Relaxed structures: R-3m RbNdO2(0001) on I-42d CuAlTe2(103)

12 cells of RbNdO2(0001) on 2 of CuAlTe2(103), with [1-100] along [010]; the film is strained by −0.7% and −4.4% in the plane and +2.1% along its normal. The learned potential PET-MAD placed the film on the substrate, for up to three pairs of terminations. DFT then relaxed up to 6 Å on each side of the interface, with the rest of the substrate held and the rest of the film rigid, and the same atoms of each slab alone.

The interface (24 Al, 24 Cu, 36 Nd, 72 O, 36 Rb and 48 Te atoms), relaxed in r2SCAN+rVV10:
240
Lattice="6.0173 0 0 0 21.6546 0 0 0 53.76" pbc="T T F"
Te 1.393 9.542 6.579
Te 4.402 20.369 6.579
Te 1.451 5.45 7.178
Te 4.459 16.277 7.178
Cu 2.53 7.662 7.844
Cu 5.538 18.489 7.844
Te 1.483 1.242 8.09
Te 4.492 12.069 8.09
Cu 2.877 10.036 8.622
Cu 5.886 20.863 8.622
Al 2.338 3.649 8.681
Al 0.042 9.998 8.687
Al 5.347 14.476 8.681
Al 3.051 20.825 8.687
Te 4.638 7.776 9.261
Te 1.629 18.604 9.261
Cu 0.355 5.506 9.467
Cu 3.364 16.333 9.467
Te 4.564 3.655 10.056
Te 1.555 14.483 10.056
Cu 0.118 1.475 10.282
Cu 3.126 12.302 10.282
Te 1.502 10.379 10.924
Te 4.511 21.207 10.924
Al 3.036 8.251 11.272
Al 0.028 19.078 11.272
Te 1.451 6.178 11.707
Te 4.459 17.005 11.707
Al 3.009 4.098 12.123
Al 0 14.925 12.123
Te 1.504 1.974 12.509
Te 4.513 12.801 12.509
Cu 0 10.766 12.954
Cu 3.009 21.593 12.954
Te 4.566 8.686 13.369
Te 1.558 19.513 13.369
Cu 0 6.606 13.785
Cu 3.009 17.433 13.785
Te 4.513 4.571 14.23
Te 1.504 15.398 14.23
Al 0 2.446 14.615
Al 3.009 13.274 14.615
Te 4.459 0.367 15.031
Te 1.451 11.194 15.031
Al 3.009 9.114 15.446
Al 0 19.941 15.446
Te 1.504 6.99 15.832
Te 4.513 17.817 15.832
Cu 3.009 4.955 16.277
Cu 0 15.782 16.277
Te 1.558 2.875 16.693
Te 4.566 13.702 16.693
Cu 3.009 0.795 17.108
Cu 0 11.622 17.108
Te 4.513 9.587 17.553
Te 1.504 20.414 17.553
Al 0 7.463 17.939
Al 3.009 18.29 17.939
Te 4.459 5.383 18.354
Te 1.451 16.21 18.354
Al 0 3.303 18.77
Al 3.009 14.13 18.77
Te 4.513 1.179 19.156
Te 1.504 12.006 19.156
Cu 3.009 9.971 19.601
Cu 0 20.798 19.601
Te 1.558 7.891 20.016
Te 4.566 18.718 20.016
Cu 3.021 5.833 20.587
Cu 5.991 16.68 20.707
Te 1.563 3.715 20.855
Te 4.521 14.558 20.892
Al 3.104 1.619 21.281
Al 0.042 12.458 21.256
Te 4.417 10.443 21.685
Te 1.467 21.254 21.654
Al 0.032 8.429 22.139
Al 3.08 19.234 22.139
Te 4.704 6.175 22.506
Te 1.792 16.936 22.513
Cu 0.338 4.266 23.045
Cu 3.202 14.733 23.139
Al 5.339 17.212 23.325
Te 4.578 2.082 23.373
Al 2.219 6.222 23.381
Te 1.351 12.86 23.454
Cu 0.392 0.176 23.925
Cu 3.265 10.958 23.932
Te 4.735 19.651 24.093
Te 1.641 8.684 24.164
Al 4.87 13.118 24.475
Al 2.218 1.962 24.588
Te 1.646 4.431 25.243
Te 4.483 15.619 25.233
Te 1.321 0.403 26.308
Te 4.072 11.569 26.265
Rb 4.777 3.128 27.62
Rb 1.118 13.974 27.61
Rb 0.981 17.774 27.624
Rb 4.312 20.518 27.594
Rb 0.785 6.824 27.702
Rb 1.056 10.318 27.683
O 5.936 12.236 29.515
O 5.922 15.883 29.486
O 2.883 3.249 29.619
O 5.781 5.003 29.583
O 2.703 6.869 29.642
O 5.893 8.624 29.568
O 2.746 17.694 29.61
O 5.817 19.469 29.578
O 2.845 21.23 29.634
O 5.709 1.449 29.654
O 2.721 10.442 29.724
O 2.731 14.05 29.686
Nd 1.819 1.428 30.583
Nd 4.839 14.059 30.609
Nd 1.811 5.006 30.735
Nd 4.79 6.835 30.707
Nd 4.827 10.446 30.656
Nd 4.819 17.661 30.692
Nd 1.824 15.875 30.849
Nd 1.817 19.491 30.813
Nd 1.807 8.628 30.921
Nd 1.823 12.257 30.908
Nd 4.834 21.294 30.886
Nd 4.816 3.233 30.951
O 0.867 3.203 32.033
O 3.887 8.655 32.016
O 3.912 12.267 31.977
O 3.893 15.841 31.971
O 3.853 19.43 32.046
O 0.85 21.311 32.039
O 3.783 1.413 32.069
O 3.813 5.079 32.057
O 0.774 6.793 32.055
O 0.768 10.45 32.098
O 0.773 14.082 32.06
O 0.796 17.679 32.053
Rb 5.855 1.426 34.095
Rb 2.846 3.231 34.095
Rb 5.855 5.035 34.095
Rb 2.846 6.84 34.095
Rb 5.855 8.644 34.095
Rb 2.846 10.449 34.095
Rb 5.855 12.254 34.095
Rb 2.846 14.058 34.095
Rb 5.855 15.863 34.095
Rb 2.846 17.667 34.095
Rb 5.855 19.472 34.095
Rb 2.846 21.276 34.095
O 1.825 1.428 36.182
O 4.834 3.233 36.182
O 1.825 5.037 36.182
O 4.834 6.842 36.182
O 1.825 8.646 36.182
O 4.834 10.451 36.182
O 1.825 12.255 36.182
O 4.834 14.06 36.182
O 1.825 15.864 36.182
O 4.834 17.669 36.182
O 1.825 19.474 36.182
O 4.834 21.278 36.182
Nd 3.849 1.426 37.424
Nd 0.841 3.231 37.424
Nd 3.849 5.035 37.424
Nd 0.841 6.84 37.424
Nd 3.849 8.644 37.424
Nd 0.841 10.449 37.424
Nd 3.849 12.254 37.424
Nd 0.841 14.058 37.424
Nd 3.849 15.863 37.424
Nd 0.841 17.667 37.424
Nd 3.849 19.472 37.424
Nd 0.841 21.276 37.424
O 5.874 1.427 38.666
O 2.866 3.231 38.666
O 5.874 5.036 38.666
O 2.866 6.84 38.666
O 5.874 8.645 38.666
O 2.866 10.449 38.666
O 5.874 12.254 38.666
O 2.866 14.058 38.666
O 5.874 15.863 38.666
O 2.866 17.668 38.666
O 5.874 19.472 38.666
O 2.866 21.277 38.666
Rb 1.843 1.426 40.751
Rb 4.852 3.231 40.751
Rb 1.843 5.035 40.751
Rb 4.852 6.84 40.751
Rb 1.843 8.644 40.751
Rb 4.852 10.449 40.751
Rb 1.843 12.254 40.751
Rb 4.852 14.058 40.751
Rb 1.843 15.863 40.751
Rb 4.852 17.667 40.751
Rb 1.843 19.472 40.751
Rb 4.852 21.276 40.751
O 0.917 3.228 42.716
O 0.917 6.837 42.716
O 0.917 10.446 42.716
O 0.917 14.055 42.716
O 0.917 17.664 42.716
O 0.917 21.273 42.716
O 3.801 1.422 42.839
O 3.801 5.031 42.839
O 3.801 8.64 42.839
O 3.801 12.249 42.839
O 3.801 15.858 42.839
O 3.801 19.467 42.839
Nd 5.896 1.421 43.938
Nd 5.896 5.03 43.938
Nd 5.896 8.639 43.938
Nd 5.896 12.249 43.938
Nd 5.896 15.858 43.938
Nd 5.896 19.467 43.938
Nd 2.881 3.226 44.226
Nd 2.881 6.835 44.226
Nd 2.881 10.444 44.226
Nd 2.881 14.053 44.226
Nd 2.881 17.663 44.226
Nd 2.881 21.272 44.226
O 4.988 3.226 45.195
O 4.988 6.835 45.195
O 4.988 10.444 45.195
O 4.988 14.053 45.195
O 4.988 17.662 45.195
O 4.988 21.271 45.195
O 1.791 1.422 45.415
O 1.791 5.031 45.415
O 1.791 8.64 45.415
O 1.791 12.249 45.415
O 1.791 15.858 45.415
O 1.791 19.467 45.415
Rb 0.689 3.229 47.222
Rb 0.689 6.838 47.222
Rb 0.689 10.447 47.222
Rb 0.689 14.056 47.222
Rb 0.689 17.666 47.222
Rb 0.689 21.275 47.222

The strained slab of R-3m RbNdO2(0001) alone (36 Nd, 72 O and 36 Rb atoms), relaxed in r2SCAN+rVV10:
144
Lattice="6.0173 0 0 0 21.6546 0 0 0 33.6" pbc="T T F"
Rb 4.73 3.341 7.116
Rb 0.89 6.743 7.135
Rb 0.937 10.434 7.145
Rb 0.936 14.088 7.145
Rb 0.889 17.78 7.135
Rb 4.726 21.178 7.116
O 5.668 1.434 8.941
O 5.778 5.017 8.919
O 5.872 8.633 8.862
O 5.88 12.262 8.857
O 5.872 15.891 8.862
O 5.778 19.508 8.919
O 2.855 3.263 8.961
O 2.689 6.849 8.997
O 2.678 10.455 9.048
O 2.678 14.069 9.048
O 2.689 17.675 8.998
O 2.855 21.261 8.962
Nd 1.783 1.435 9.933
Nd 4.777 10.455 10.046
Nd 4.777 14.07 10.046
Nd 4.772 6.847 10.075
Nd 4.772 17.678 10.075
Nd 1.79 5.009 10.157
Nd 1.79 19.516 10.157
Nd 4.79 3.228 10.345
Nd 1.777 8.637 10.277
Nd 1.778 12.262 10.288
Nd 1.777 15.887 10.277
Nd 4.79 21.297 10.346
O 3.871 12.263 11.347
O 3.762 1.435 11.443
O 0.842 3.191 11.395
O 3.813 5.08 11.422
O 0.753 6.802 11.419
O 3.861 8.662 11.36
O 3.861 15.863 11.359
O 0.754 17.723 11.419
O 3.813 19.445 11.421
O 0.842 21.334 11.396
O 0.739 10.446 11.454
O 0.739 14.079 11.454
Rb 5.827 1.437 13.483
Rb 2.819 3.242 13.483
Rb 5.827 5.046 13.483
Rb 2.819 6.851 13.483
Rb 5.827 8.655 13.483
Rb 2.819 10.46 13.483
Rb 5.827 12.264 13.483
Rb 2.819 14.069 13.483
Rb 5.827 15.873 13.483
Rb 2.819 17.678 13.483
Rb 5.827 19.483 13.483
Rb 2.819 21.287 13.483
O 1.798 1.439 15.569
O 4.806 3.244 15.569
O 1.798 5.048 15.569
O 4.806 6.853 15.569
O 1.798 8.657 15.569
O 4.806 10.462 15.569
O 1.798 12.266 15.569
O 4.806 14.071 15.569
O 1.798 15.875 15.569
O 4.806 17.68 15.569
O 1.798 19.484 15.569
O 4.806 21.289 15.569
Nd 3.822 1.437 16.811
Nd 0.813 3.242 16.811
Nd 3.822 5.046 16.811
Nd 0.813 6.851 16.811
Nd 3.822 8.655 16.811
Nd 0.813 10.46 16.811
Nd 3.822 12.264 16.811
Nd 0.813 14.069 16.811
Nd 3.822 15.873 16.811
Nd 0.813 17.678 16.811
Nd 3.822 19.483 16.811
Nd 0.813 21.287 16.811
O 5.847 1.438 18.053
O 2.838 3.242 18.053
O 5.847 5.047 18.053
O 2.838 6.851 18.053
O 5.847 8.656 18.053
O 2.838 10.46 18.053
O 5.847 12.265 18.053
O 2.838 14.069 18.053
O 5.847 15.874 18.053
O 2.838 17.678 18.053
O 5.847 19.483 18.053
O 2.838 21.288 18.053
Rb 1.816 1.437 20.138
Rb 4.825 3.242 20.138
Rb 1.816 5.046 20.138
Rb 4.825 6.851 20.138
Rb 1.816 8.655 20.138
Rb 4.825 10.46 20.138
Rb 1.816 12.264 20.138
Rb 4.825 14.069 20.138
Rb 1.816 15.873 20.138
Rb 4.825 17.678 20.138
Rb 1.816 19.483 20.138
Rb 4.825 21.287 20.138
O 0.89 3.239 22.104
O 0.89 6.848 22.104
O 0.89 10.457 22.104
O 0.89 14.066 22.104
O 0.89 17.675 22.104
O 0.89 21.284 22.104
O 3.773 1.433 22.227
O 3.773 5.042 22.227
O 3.773 8.651 22.227
O 3.773 12.26 22.227
O 3.773 15.869 22.227
O 3.773 19.478 22.227
Nd 5.868 1.432 23.325
Nd 5.868 5.041 23.325
Nd 5.868 8.65 23.325
Nd 5.868 12.259 23.325
Nd 5.868 15.869 23.325
Nd 5.868 19.478 23.325
Nd 2.854 3.237 23.614
Nd 2.854 6.846 23.614
Nd 2.854 10.455 23.614
Nd 2.854 14.064 23.614
Nd 2.854 17.674 23.614
Nd 2.854 21.283 23.614
O 4.961 3.237 24.582
O 4.961 6.846 24.582
O 4.961 10.455 24.582
O 4.961 14.064 24.582
O 4.961 17.673 24.582
O 4.961 21.282 24.582
O 1.764 1.433 24.802
O 1.764 5.042 24.802
O 1.764 8.651 24.802
O 1.764 12.26 24.802
O 1.764 15.869 24.802
O 1.764 19.478 24.802
Rb 0.661 3.24 26.61
Rb 0.661 6.849 26.61
Rb 0.661 10.458 26.61
Rb 0.661 14.067 26.61
Rb 0.661 17.676 26.61
Rb 0.661 21.285 26.61
